Relaxed structures from a DFT study of the etch step (*Si)3SiBr + Br(g) → (*Si)2SiBr2 + *Si• (Br• breaking the Si-Si back bond) on Si(111), with one H on each top Si atom

They can include metastable forms and reference structures, such as a clean host or a free molecule. Learned potentials proposed many of the starting structures, and made any amorphous part.

A slab (Br2H17Si54, net moment 1 μB), relaxed in r2SCAN+rVV10 with the first 27 atoms held:
73
Lattice="11.531 0 0 -5.7655 9.9861 0 0 0 27.5" pbc="T T F"
H 1.922 1.11 6
H 5.765 1.11 6
H 9.609 1.11 6
H 0 4.438 6
H 3.844 4.438 6
H 7.687 4.438 6
H -1.922 7.767 6
H 1.922 7.767 6
H 5.766 7.767 6
Si 1.922 1.11 7.496
Si 5.765 1.11 7.496
Si 9.609 1.11 7.496
Si 0 4.438 7.496
Si 3.844 4.438 7.496
Si 7.687 4.438 7.496
Si -1.922 7.767 7.496
Si 1.922 7.767 7.496
Si 5.766 7.767 7.496
Si 0 0 8.28
Si 3.844 0 8.28
Si 7.687 0 8.28
Si -1.922 3.329 8.28
Si 1.922 3.329 8.28
Si 5.766 3.329 8.28
Si -3.844 6.657 8.28
Si 0 6.657 8.28
Si 3.844 6.657 8.28
Si -1.91 3.331 10.627
Si 1.907 3.321 10.641
Si 5.753 3.336 10.603
Si -3.835 6.661 10.628
Si 0.003 6.656 10.629
Si 3.843 6.675 10.641
Si -5.764 9.985 10.643
Si -1.92 9.976 10.628
Si 1.925 9.975 10.627
Si 7.684 2.221 11.343
Si 3.848 2.216 11.387
Si -1.916 5.547 11.422
Si 1.926 5.545 11.416
Si 5.771 5.546 11.387
Si -3.841 8.875 11.434
Si 0.004 8.872 11.422
Si -0.015 2.205 11.468
Si 3.848 8.897 11.468
Si 3.879 2.201 13.725
Si 7.648 2.242 13.652
Si 5.799 5.526 13.725
Si 0.016 2.219 13.845
Si -1.902 5.544 13.774
Si 1.931 5.543 13.768
Si -3.84 8.874 13.789
Si 0.013 8.861 13.775
Si 3.851 8.863 13.845
Si 1.981 1.115 14.543
Si 5.804 1.102 14.508
Si 3.872 4.422 14.467
Si 7.713 4.409 14.508
Si 5.79 7.713 14.543
Si -1.914 7.763 14.541
Si 0.016 4.446 14.571
Si 1.923 7.749 14.571
Si 9.921 0.929 14.968
H 8.744 1.609 15.591
H 2.104 1.145 16.025
H 5.832 1.149 16
H 7.686 4.361 16
H 5.826 7.591 16.025
H -1.907 7.759 16.035
H 0.014 4.485 16.064
H 1.888 7.731 16.064
Br 3.887 4.414 16.721
Br 10.887 0.372 16.971

A slab (Br2H17Si54, net moment 1 μB), relaxed in r2SCAN+rVV10 with the first 27 atoms held:
73
Lattice="11.531 0 0 -5.7655 9.9861 0 0 0 27.5" pbc="T T F"
H 1.922 1.11 6
H 5.765 1.11 6
H 9.609 1.11 6
H 0 4.438 6
H 3.844 4.438 6
H 7.687 4.438 6
H -1.922 7.767 6
H 1.922 7.767 6
H 5.766 7.767 6
Si 1.922 1.11 7.496
Si 5.765 1.11 7.496
Si 9.609 1.11 7.496
Si 0 4.438 7.496
Si 3.844 4.438 7.496
Si 7.687 4.438 7.496
Si -1.922 7.767 7.496
Si 1.922 7.767 7.496
Si 5.766 7.767 7.496
Si 0 0 8.28
Si 3.844 0 8.28
Si 7.687 0 8.28
Si -1.922 3.329 8.28
Si 1.922 3.329 8.28
Si 5.766 3.329 8.28
Si -3.844 6.657 8.28
Si 0 6.657 8.28
Si 3.844 6.657 8.28
Si -1.921 3.327 10.63
Si 1.919 3.328 10.629
Si 5.771 3.328 10.628
Si -3.839 6.657 10.628
Si -0.001 6.657 10.628
Si 3.845 6.66 10.631
Si -1.92 9.982 10.625
Si 1.927 9.984 10.631
Si 5.763 9.984 10.631
Si -0.001 2.217 11.423
Si 3.844 2.22 11.407
Si 7.689 2.217 11.423
Si -1.921 5.546 11.422
Si 1.922 5.548 11.415
Si 5.767 5.548 11.415
Si -3.843 8.878 11.414
Si 0.001 8.877 11.414
Si 3.844 8.875 11.434
Si -0.001 2.216 13.775
Si 3.847 2.193 13.758
Si 7.693 2.215 13.775
Si -1.92 5.546 13.774
Si 1.906 5.558 13.769
Si 5.786 5.557 13.769
Si -3.84 8.873 13.759
Si 0.002 8.872 13.76
Si 3.846 8.868 13.789
Si 1.918 1.104 14.537
Si 5.772 1.103 14.537
Si 9.611 1.104 14.546
Si -0.002 4.433 14.545
Si 3.844 4.437 14.467
Si 7.692 4.432 14.545
Si -1.92 7.769 14.532
Si 1.916 7.773 14.551
Si 5.775 7.772 14.552
H 1.93 1.097 16.03
H 5.761 1.096 16.03
H 9.611 1.112 16.039
H 0 4.441 16.038
H 7.692 4.44 16.038
H -1.92 7.775 16.025
H 1.878 7.77 16.04
H 5.815 7.77 16.04
Br 3.843 4.313 16.724
Br 3.863 7.037 18.177

A slab (Br2H17Si54, net moment 1 μB), relaxed in r2SCAN+rVV10 with the first 27 atoms held:
73
Lattice="11.531 0 0 -5.7655 9.9861 0 0 0 27.5" pbc="T T F"
H 1.922 1.11 6
H 5.766 1.11 6
H 9.609 1.11 6
H 0 4.438 6
H 3.844 4.438 6
H 7.687 4.438 6
H -1.922 7.767 6
H 1.922 7.767 6
H 5.766 7.767 6
Si 1.922 1.11 7.496
Si 5.766 1.11 7.496
Si 9.609 1.11 7.496
Si 0 4.438 7.496
Si 3.844 4.438 7.496
Si 7.687 4.438 7.496
Si -1.922 7.767 7.496
Si 1.922 7.767 7.496
Si 5.766 7.767 7.496
Si 0 0 8.28
Si 3.844 0 8.28
Si 7.687 0 8.28
Si -1.922 3.329 8.28
Si 1.922 3.329 8.28
Si 5.766 3.329 8.28
Si -3.844 6.658 8.28
Si 0 6.658 8.28
Si 3.844 6.658 8.28
Si 3.835 0.025 10.641
Si 7.699 0.005 10.624
Si 1.929 3.324 10.634
Si 9.61 3.317 10.624
Si 0.003 6.656 10.593
Si 3.852 6.654 10.634
Si 7.661 6.652 10.641
Si -5.761 9.984 10.628
Si 5.768 3.328 10.651
Si -1.916 5.552 11.34
Si 0 8.87 11.34
Si 0.007 2.214 11.417
Si 7.692 2.217 11.44
Si 1.928 5.545 11.389
Si -3.841 8.876 11.423
Si 3.851 8.873 11.417
Si 3.849 2.248 11.494
Si 5.743 5.529 11.494
Si -1.881 5.556 13.651
Si 1.899 5.561 13.723
Si 0.013 8.838 13.651
Si 0.009 2.21 13.767
Si 7.694 2.215 13.799
Si -3.828 8.868 13.775
Si 3.856 8.874 13.767
Si 3.857 2.192 13.889
Si 5.797 5.55 13.89
Si 5.803 1.006 14.515
Si 9.622 1.103 14.538
Si -0.001 4.438 14.484
Si 7.797 4.458 14.516
Si -1.885 7.746 14.476
Si 1.921 7.769 14.484
Si 1.909 1.09 14.579
Si 5.777 7.788 14.579
Si 4.29 4.181 15.121
H 5.835 0.747 15.978
H 9.636 1.095 16.033
H -0.117 4.478 15.969
H 8.037 4.56 15.978
H -1.836 7.717 15.97
H 1.828 7.849 15.969
H 1.862 1.061 16.072
H 5.778 7.844 16.072
Br 2.808 5.037 16.621
Br 5.614 3.416 16.855
